Relaxed surfaces of N5Zr4In2 (P-3m1)

Miller indices refer to the conventional cell with roughly a = 3.2 Å, c = 17.4 Å. A slab's termination, or an adsorbate's site, needn't be the most stable one. Unless it was free, the lattice is the bulk crystal's, which may come from another functional.

A (0001) slab with H added as an adsorbate (1 H, 6 In, 15 N and 12 Zr atoms), relaxed in RPBE with the first 24 atoms held:
34
Lattice="0 5.6692 0 -4.9096 2.8346 0 0 0 29.7978" pbc="T T F"
In -1.637 0.945 6.218
In -3.273 3.779 6.218
In 0 3.779 6.218
N -1.637 0.945 8.572
N -3.273 3.779 8.572
N 0 3.779 8.572
Zr 0 0 9.536
Zr -1.637 2.835 9.536
Zr -3.273 5.669 9.536
N -3.273 1.89 10.989
N 0 1.89 10.989
N -1.637 4.724 10.989
Zr -1.637 0.945 12.354
Zr -3.273 3.779 12.354
Zr 0 3.779 12.354
N 0 0 13.649
N -1.637 2.835 13.649
N -3.273 5.669 13.649
Zr -3.273 1.89 14.944
Zr 0 1.89 14.944
Zr -1.637 4.724 14.944
N -1.637 0.945 16.309
N -3.273 3.779 16.309
N 0 3.779 16.309
Zr 0 0.016 17.799
Zr -1.623 2.827 17.799
Zr -3.287 5.661 17.799
N 0 1.89 18.656
N -3.273 1.89 18.758
N -1.637 4.724 18.758
In -3.273 1.89 21.098
In -1.637 4.724 21.098
In 0 1.89 21.947
H 0 1.89 23.739

A (0001) slab with H added as an adsorbate (1 H, 6 In, 15 N and 12 Zr atoms), relaxed in RPBE with the first 24 atoms held:
34
Lattice="0 5.6692 0 -4.9096 2.8346 0 0 0 29.7978" pbc="T T F"
In -1.637 0.945 6.218
In -3.273 3.779 6.218
In 0 3.779 6.218
N -1.637 0.945 8.572
N -3.273 3.779 8.572
N 0 3.779 8.572
Zr 0 0 9.536
Zr -1.637 2.835 9.536
Zr -3.273 5.669 9.536
N -3.273 1.89 10.989
N 0 1.89 10.989
N -1.637 4.724 10.989
Zr -1.637 0.945 12.354
Zr -3.273 3.779 12.354
Zr 0 3.779 12.354
N 0 0 13.649
N -1.637 2.835 13.649
N -3.273 5.669 13.649
Zr -3.273 1.89 14.944
Zr 0 1.89 14.944
Zr -1.637 4.724 14.944
N -1.637 0.945 16.309
N -3.273 3.779 16.309
N 0 3.779 16.309
Zr 0 0 17.749
Zr -1.637 2.835 17.738
Zr -3.273 5.669 17.738
N -3.274 1.89 18.73
N 0 1.888 18.73
N -1.635 4.725 18.73
In -3.135 1.81 21.03
In 0 2.049 21.03
In -1.774 4.645 21.03
H 0 0 21.432

A (0001) slab (6 In, 15 N and 12 Zr atoms), relaxed in RPBE with the first 24 atoms held:
33
Lattice="0 5.6692 0 -4.9096 2.8346 0 0 0 29.7978" pbc="T T F"
In -1.637 0.945 6.218
In -3.273 3.779 6.218
In 0 3.779 6.218
N -1.637 0.945 8.572
N -3.273 3.779 8.572
N 0 3.779 8.572
Zr 0 0 9.536
Zr -1.637 2.835 9.536
Zr -3.273 5.669 9.536
N -3.273 1.89 10.989
N 0 1.89 10.989
N -1.637 4.724 10.989
Zr -1.637 0.945 12.354
Zr -3.273 3.779 12.354
Zr 0 3.779 12.354
N 0 0 13.649
N -1.637 2.835 13.649
N -3.273 5.669 13.649
Zr -3.273 1.89 14.944
Zr 0 1.89 14.944
Zr -1.637 4.724 14.944
N -1.637 0.945 16.309
N -3.273 3.779 16.309
N 0 3.779 16.309
Zr 0 0 17.734
Zr -1.637 2.835 17.734
Zr -3.273 5.669 17.734
N -3.273 1.89 18.731
N 0 1.89 18.732
N -1.637 4.724 18.731
In -3.273 1.89 21.031
In 0 1.89 21.031
In -1.637 4.724 21.031
